Relaxed surfaces of Cr2SiO4 (Fddd)

Miller indices refer to the conventional cell with roughly a = 5.7 Å, b = 11.3 Å, c = 9.6 Å. A slab's termination, or an adsorbate's site, needn't be the most stable one. Unless it was free, the lattice is the bulk crystal's, which may come from another functional.

A (111) slab (12 Cr, 24 O and 6 Si atoms), relaxed in r2SCAN:
42
Lattice="5.6014 0 0 -1.4438 6.0716 0 0 0 27.6345" pbc="T T F"
Cr 2.946 5.455 7.918
O 2.541 0.166 8.078
O 1.627 3.873 8.168
O -0.163 1.032 8.326
O 4.532 4.425 8.376
Cr 2.044 1.987 8.518
Si 0.45 4.87 8.695
Si 5.021 1.398 9.845
O 3.695 2.337 9.901
O 0.409 4.975 10.348
Cr 3.772 4.26 10.375
O 0.826 2 10.476
O 4.675 0.103 10.802
Cr 2.013 0.574 11.497
Cr 1.199 3.591 11.602
O 3.921 4.237 12.406
O 2.339 2.181 12.619
Cr 5.317 0.119 12.749
O 1.229 5.207 12.799
O 5.053 2.043 13.191
Si 3.657 2.884 13.269
O 0.895 0.209 14.444
Si 0.847 5.44 14.366
O 3.276 3.117 14.836
Cr 0.631 2.134 14.886
O 3.609 0.072 15.016
O 0.584 4.087 15.229
Cr 3.306 4.734 16.032
Cr 3.935 1.679 16.139
O 1.274 2.15 16.833
O 5.122 0.253 17.159
O 4.096 3.349 17.287
Cr 0.734 4.065 17.26
O 0.81 5.988 17.734
Si 0.928 0.855 17.789
Si 4.055 3.454 18.94
Cr 3.906 0.266 19.117
O 0.51 1.221 19.309
O -0.027 3.9 19.259
O 2.878 4.451 19.467
O 3.408 2.087 19.557
Cr 1.559 2.869 19.717

A (001) slab (12 Cr, 24 O and 6 Si atoms), relaxed in r2SCAN:
42
Lattice="5.6875 0 0 -2.8438 5.5553 0 0 0 28.5515" pbc="T T F"
O 1.26 3.153 7.338
O 3.005 5.18 7.338
Cr 0.711 1.389 7.694
Si 2.133 4.167 8.198
O 3.135 3.339 9.25
O 1.131 4.994 9.25
Cr 3.555 1.389 9.385
Cr -0.711 4.167 9.406
O 1.677 0.597 9.582
O -0.255 2.18 9.582
Si 0.711 1.389 10.653
O -0.248 0.544 11.65
O 1.67 2.234 11.65
Cr 2.133 4.167 11.703
Cr 3.555 1.389 12
O -1.673 3.309 12.082
O 0.251 5.024 12.082
Si -0.711 4.167 13.076
O 0.256 3.328 14.091
O -1.678 5.005 14.091
Cr 0.711 1.389 14.201
Cr 2.133 4.167 14.351
O 4.522 0.55 14.46
O 2.588 2.227 14.46
Si 3.555 1.389 15.476
O 2.593 0.531 16.47
O 4.517 2.246 16.47
Cr -0.711 4.167 16.552
Cr 0.711 1.389 16.848
O 1.174 3.321 16.902
O 3.092 5.012 16.902
Si 2.133 4.167 17.899
O 3.099 3.375 18.97
O 1.167 4.958 18.97
Cr 3.555 1.389 19.146
Cr -0.711 4.167 19.166
O 1.713 0.562 19.302
O -0.291 2.216 19.302
Si 0.711 1.389 20.354
Cr 2.133 4.167 20.858
O -0.162 0.376 21.214
O 1.584 2.402 21.214

A (113) slab (16 Cr, 32 O and 8 Si atoms), relaxed in r2SCAN:
56
Lattice="6.2409 0 0 -2.3535 8.9977 0 0 0 26.1431" pbc="T T F"
O 1.073 0.997 8.026
Cr 5.654 1.961 8.342
O 3.678 2.33 8.274
O 2.054 4.521 8.355
O 0.835 8.798 8.624
Si 2.511 1.294 8.766
O -0.437 3.878 8.766
Cr 3.854 4.277 8.784
Cr -0.801 7.73 8.934
Si 0.829 4.758 9.317
O 0.522 6.378 9.348
Cr 2.16 7.704 9.617
O 3.82 6.522 9.732
O 2.095 1.572 10.31
O 5.694 0.071 10.816
O 1.094 4.331 10.896
O 4.264 4.45 11.159
Cr -0.896 8.921 11.233
Si 4.038 6.058 11.324
Cr 2.652 3.174 11.551
O 1.008 8.46 11.57
Cr -0.438 3.305 11.777
Si 4.613 0.438 12.008
O -1.021 6.965 11.958
O 4.245 2.023 12.088
O 2.825 6.224 12.393
Cr 0.895 6.594 12.373
O 0.983 2.217 12.628
O 5.019 0.04 13.527
Cr 2.753 4.662 13.781
O 0.823 5.032 13.761
O 1.756 0.235 14.068
Si 1.389 1.82 14.147
O 4.669 4.291 14.197
Cr 4.086 7.951 14.378
O 2.64 2.796 14.585
Cr 0.996 8.082 14.604
Si -0.39 5.198 14.831
Cr 4.544 2.335 14.921
O -0.616 6.805 14.996
O 0.308 2.187 15.339
O 2.554 6.924 15.259
O 3.907 0.686 15.845
O -0.172 4.734 16.423
Cr 1.488 3.551 16.538
O 3.126 4.877 16.807
Si 2.818 6.497 16.837
Cr 4.449 3.526 17.221
Si 3.491 0.963 17.389
Cr -0.207 6.978 17.37
O 4.085 7.377 17.389
O 2.814 2.458 17.531
Cr 0.348 0.297 17.811
O 1.593 6.734 17.799
O -0.03 8.926 17.879
O 4.929 1.26 18.129
